Relaxed structures: Fd-3m Si(100) on P4/nmm SrTiN2(001)

1 cell of Si(100) on 1 of SrTiN2(001), with [01-1] along [100]; the film is strained by +1.0% and +1.0% in the plane and −0.8% along its normal. The learned potential PET-MAD placed the film on the substrate, for up to three pairs of terminations. DFT then relaxed up to 6 Å on each side of the interface, with the rest of the substrate held and the rest of the film rigid, and the same atoms of each slab alone.

The interface (H2N12Si17Sr6Ti6), relaxed in r2SCAN+rVV10:
43
Lattice="3.877 0 0 0 3.877 0 0 0 60.48" pbc="T T F"
Sr 0.007 1.942 7.727
N 1.942 0 7.884
Ti 1.94 0.003 9.699
N 3.875 0.002 10.359
N 1.935 1.941 10.361
Ti 0 1.94 11.017
N 0 1.939 12.845
Sr 1.939 0 12.952
Sr 0 1.939 15.442
N 1.939 0 15.548
Ti 1.939 0 17.377
N 0 0 18.043
N 1.939 1.939 18.043
Ti 0 1.939 18.709
N 0 1.939 20.538
Sr 1.939 0 20.644
Sr 0 1.939 23.134
N 1.939 0 23.241
Ti 1.939 3.873 25.069
N 1.939 1.935 25.746
N 0 3.87 25.708
Ti 0 1.927 26.377
N 0 1.95 28.235
Sr 1.938 3.755 28.397
Si 0 1.572 29.985
Si 1.939 2.107 31.248
Si 1.938 0.173 32.609
Si 0 0.154 33.964
Si 0 2.092 35.321
Si 1.938 2.092 36.668
Si 1.938 0.154 38.015
Si 0 0.154 39.362
Si 0 2.092 40.709
Si 1.938 2.092 42.056
Si 1.938 0.154 43.403
Si 0 0.154 44.751
Si 0 2.092 46.098
Si 1.939 2.096 47.439
Si 1.968 0.159 48.785
Si 0.033 0.161 50.131
Si 3.588 2.099 51.411
H 2.123 2.101 51.646
H 0.289 2.095 52.779

The strained slab of Fd-3m Si(100) alone (H2Si17), relaxed in r2SCAN+rVV10:
19
Lattice="3.877 0 0 0 3.877 0 0 0 35.84" pbc="T T F"
Si 3.876 2.524 6.588
Si 1.938 1.917 7.791
Si 1.938 3.871 9.166
Si 3.876 0.011 10.523
Si 3.875 1.948 11.877
Si 1.937 1.948 13.224
Si 1.937 0.01 14.571
Si 3.875 0.01 15.918
Si 3.875 1.948 17.265
Si 1.937 1.948 18.613
Si 1.937 0.01 19.959
Si 3.875 0.01 21.307
Si 3.875 1.948 22.654
Si 1.937 1.952 23.996
Si 1.967 0.015 25.341
Si 0.031 0.017 26.687
Si 3.587 1.955 27.967
H 2.121 1.957 28.202
H 0.287 1.951 29.335
